Relaxed structures: In0.8125Ga0.1875As0.9375P0.0625/In0.6875Ga0.3125As0.5P0.5 on InP(001)

Each layer is strained to the substrate's lattice, and an alloy is one quasirandom cell.

A superlattice of the two layers (As37Ga10In38P11), relaxed in r2SCAN:
96
Lattice="8.3226 0 0 0 8.3226 0 0 0 35.7446" pbc="T T T"
Ga 4.186 4.187 0.827
In 4.177 8.302 0.79
In 8.298 8.259 0.82
In 8.299 4.209 0.857
As 2.198 4.193 2.272
As 6.125 4.172 2.311
As 2.096 8.298 2.332
As 6.22 8.317 2.375
In 2.145 2.092 3.848
In 6.184 2.099 3.887
In 2.154 6.236 3.904
In 6.173 6.228 3.905
As 0.009 2.08 5.336
As 8.322 6.246 5.353
As 4.158 2.071 5.538
As 4.167 6.253 5.57
Ga 4.204 0.007 6.929
In 8.282 0.005 6.913
In 0.004 4.158 6.874
Ga 4.161 4.156 6.88
As 2.19 0.002 8.325
P 6.128 0.003 8.32
As 2.183 4.161 8.307
As 6.142 4.159 8.302
In 6.169 2.052 9.833
In 6.17 6.271 9.833
In 2.144 2.092 9.877
In 2.142 6.232 9.878
As 8.307 2.065 11.317
As 8.308 6.26 11.327
As 4.17 2.165 11.507
As 4.169 6.16 11.511
In 0 0.007 12.908
Ga 4.165 4.16 12.93
In 8.315 4.156 12.863
In 4.159 0.004 12.971
As 6.16 4.157 14.349
As 2.16 4.147 14.35
As 2.061 0.016 14.493
As 6.26 0.007 14.489
In 2.098 2.123 16.019
In 6.227 2.128 15.986
In 2.091 6.202 15.965
In 6.234 6.198 15.968
As 0 6.199 17.513
As 4.163 6.209 17.527
As 4.182 2.117 17.589
As 8.305 2.125 17.551
In 8.291 8.308 19.04
In 0.005 4.18 19.149
In 4.192 8.296 19.058
In 4.159 4.196 19.17
As 2.082 0.001 20.548
P 2.074 4.173 20.602
As 6.253 4.261 20.748
As 6.239 8.226 20.671
In 2.1 2.112 22.061
In 2.061 6.225 22.08
In 6.222 2.054 22.17
Ga 6.273 6.274 22.161
P 8.253 6.327 23.484
As 0.045 1.985 23.631
As 4.232 6.232 23.57
As 4.115 2.094 23.712
Ga 0.058 8.22 24.912
In 0.006 4.245 24.956
Ga 4.152 4.209 25.014
Ga 4.102 8.276 24.958
As 6.255 8.303 26.196
P 6.153 4.179 26.284
P 2.165 4.281 26.346
P 2.069 8.188 26.263
In 2.064 2.053 27.656
In 6.269 2.1 27.707
Ga 2.098 6.254 27.689
In 6.224 6.224 27.757
P 0.122 6.239 29.042
P 4.038 6.253 29.078
P 0.013 2.082 29.162
As 4.159 2.07 29.214
In 0.059 4.201 30.568
In 4.106 4.255 30.64
In 4.156 8.226 30.65
In 0.01 8.281 30.572
P 2.058 4.189 32.107
As 6.269 4.296 32.118
As 6.26 8.184 32.19
As 2.065 8.309 32.163
In 6.234 2.107 33.559
In 2.092 2.153 33.592
In 2.033 6.183 33.654
Ga 6.294 6.206 33.656
P 8.22 6.22 35.046
As 8.316 2.087 35.106
As 4.259 6.134 35.067
As 4.172 2.194 35.151
